Relaxed structures: I4/mmm MoSi2(001) on R-3m HgIn(11-20)

8 cells of MoSi2(001) on 3 of HgIn(11-20), with [100] along [1-100]; the film is strained by +1.4% and −0.6% in the plane and +0.2% along its normal. The learned potential PET-MAD placed the film on the substrate, for up to three pairs of terminations. DFT then relaxed up to 6 Å on each side of the interface, with the rest of the substrate held and the rest of the film rigid, and the same atoms of each slab alone.

The interface (21 Hg, 21 In, 24 Mo and 48 Si atoms), relaxed in r2SCAN+rVV10:
114
Lattice="-2.7966 5.7083 0 -11.6517 -5.7083 0 0 0 38.4" pbc="T T F"
Hg -11.654 -5.699 7.618
Hg -9.635 0.009 7.618
Hg -4.819 0.009 7.618
In -10.635 -2.848 7.778
In -5.819 -2.848 7.778
In -3.8 2.861 7.778
Hg -13.044 -2.845 9.488
Hg -8.228 -2.845 9.488
In -12.038 0.009 9.526
In -7.222 0.009 9.526
In -2.406 0.009 9.526
Hg -6.208 2.863 9.488
Hg -11.651 -5.706 11.308
In -10.637 -2.854 11.313
Hg -9.631 0.002 11.308
Hg -4.815 0.002 11.308
In -8.617 2.854 11.313
In -3.801 2.854 11.313
Hg -8.234 -2.854 13.069
In -12.04 0 13.069
In -7.224 0 13.069
In -2.408 0 13.069
Hg -6.214 2.854 13.069
Hg -1.398 2.854 13.069
In -5.83 -2.598 14.813
In -10.634 -3.155 14.89
Hg -4.862 0.123 14.896
Hg -9.494 0.321 14.973
Hg -0.309 0.017 15.08
In -3.564 2.875 15.107
In -12.037 -0.786 16.13
Hg -8.372 -2.087 16.393
Hg -6.327 2.227 16.482
In -2.717 0.28 16.911
Hg -1.823 2.931 17.848
Hg -11.512 -5.498 18.049
In -5.919 -2.6 17.977
Hg -11.165 1.066 18.105
In -8.348 0.039 18.337
In -4.657 3.455 18.487
In -10.61 -2.652 18.681
Hg -4.986 0.145 18.677
Si -11.473 -5.197 20.611
Si -8.508 -3.781 20.604
Si -12.894 -2.397 20.562
Si -5.623 -2.369 20.625
Si -9.899 -0.873 20.614
Si -2.711 -0.884 20.631
Si -7.002 0.524 20.629
Si -4.053 1.935 20.639
Mo -10.683 -3.057 21.83
Mo -7.765 -1.64 21.867
Mo -12.092 -0.219 21.864
Mo -4.863 -0.205 21.863
Mo -9.166 1.21 21.923
Mo -1.943 1.213 21.885
Mo -6.264 2.649 21.883
Mo -3.35 4.073 21.911
Si -11.437 -5.203 23.146
Si -8.536 -3.785 23.139
Si -12.838 -2.349 23.132
Si -9.932 -0.929 23.142
Si -5.617 -2.35 23.156
Si -2.702 -0.926 23.154
Si -7.019 0.504 23.155
Si -4.104 1.937 23.156
Si -10.688 -3.064 24.446
Si -7.775 -1.64 24.449
Si -12.084 -0.212 24.444
Si -4.861 -0.209 24.453
Si -9.176 1.216 24.456
Si -1.947 1.22 24.454
Si -6.261 2.644 24.453
Si -3.342 4.073 24.454
Mo -11.444 -5.204 25.763
Mo -8.531 -3.777 25.763
Mo -12.843 -2.35 25.763
Mo -5.619 -2.35 25.763
Mo -9.93 -0.923 25.763
Mo -2.706 -0.923 25.763
Mo -7.017 0.504 25.763
Mo -4.104 1.931 25.763
Si -10.688 -3.064 27.032
Si -7.775 -1.637 27.032
Si -12.086 -0.21 27.032
Si -4.862 -0.21 27.032
Si -9.173 1.217 27.032
Si -1.949 1.217 27.032
Si -6.261 2.644 27.032
Si -3.348 4.071 27.032
Si -11.445 -5.207 28.334
Si -8.532 -3.779 28.334
Si -12.843 -2.352 28.334
Si -5.619 -2.352 28.334
Si -9.93 -0.925 28.334
Si -2.706 -0.925 28.334
Si -7.018 0.502 28.334
Si -4.105 1.929 28.334
Mo -10.689 -3.065 29.59
Mo -7.776 -1.638 29.59
Mo -12.087 -0.211 29.59
Mo -4.863 -0.211 29.59
Mo -9.174 1.216 29.59
Mo -1.95 1.216 29.59
Mo -6.261 2.643 29.59
Mo -3.348 4.07 29.59
Si -11.445 -5.208 30.824
Si -8.532 -3.78 30.824
Si -12.843 -2.353 30.824
Si -5.619 -2.353 30.824
Si -9.93 -0.926 30.824
Si -2.706 -0.926 30.824
Si -7.017 0.501 30.824
Si -4.104 1.928 30.824

The strained slab of I4/mmm MoSi2(001) alone (24 Mo and 48 Si atoms), relaxed in r2SCAN+rVV10:
72
Lattice="-2.7966 5.7083 0 -11.6517 -5.7083 0 0 0 24" pbc="T T F"
Si -11.444 -5.208 6.93
Si -8.531 -3.781 6.93
Si -12.842 -2.354 6.93
Si -5.618 -2.354 6.93
Si -9.93 -0.927 6.93
Si -2.705 -0.927 6.93
Si -7.016 0.5 6.93
Si -4.104 1.928 6.93
Mo -10.687 -3.067 8.122
Mo -7.774 -1.64 8.122
Mo -12.085 -0.213 8.122
Mo -4.861 -0.213 8.122
Mo -9.172 1.214 8.122
Mo -1.948 1.214 8.122
Mo -6.259 2.641 8.122
Mo -3.346 4.068 8.122
Si -11.444 -5.208 9.407
Si -8.531 -3.781 9.407
Si -12.842 -2.354 9.407
Si -5.618 -2.354 9.407
Si -9.93 -0.926 9.407
Si -2.705 -0.926 9.407
Si -7.017 0.501 9.407
Si -4.104 1.928 9.407
Si -10.687 -3.067 10.698
Si -7.775 -1.64 10.698
Si -12.086 -0.213 10.698
Si -4.862 -0.213 10.698
Si -9.173 1.214 10.698
Si -1.949 1.214 10.698
Si -6.26 2.642 10.698
Si -3.347 4.069 10.698
Mo -11.445 -5.207 12.004
Mo -8.532 -3.78 12.004
Mo -12.843 -2.353 12.004
Mo -5.619 -2.353 12.004
Mo -9.93 -0.926 12.004
Mo -2.706 -0.926 12.004
Mo -7.017 0.501 12.004
Mo -4.104 1.928 12.004
Si -10.688 -3.067 13.272
Si -7.775 -1.64 13.272
Si -12.087 -0.213 13.272
Si -4.862 -0.213 13.272
Si -9.174 1.214 13.272
Si -1.95 1.214 13.272
Si -6.261 2.641 13.272
Si -3.348 4.068 13.272
Si -11.445 -5.21 14.574
Si -8.532 -3.783 14.574
Si -12.844 -2.355 14.574
Si -5.62 -2.356 14.574
Si -9.931 -0.928 14.574
Si -2.707 -0.928 14.574
Si -7.018 0.499 14.574
Si -4.105 1.926 14.574
Mo -10.689 -3.068 15.83
Mo -7.776 -1.641 15.83
Mo -12.088 -0.214 15.83
Mo -4.863 -0.214 15.83
Mo -9.175 1.213 15.83
Mo -1.95 1.213 15.83
Mo -6.262 2.64 15.83
Mo -3.349 4.067 15.83
Si -11.445 -5.211 17.065
Si -8.532 -3.784 17.065
Si -12.843 -2.357 17.065
Si -5.619 -2.357 17.065
Si -9.93 -0.93 17.065
Si -2.706 -0.93 17.065
Si -7.018 0.498 17.065
Si -4.105 1.925 17.065
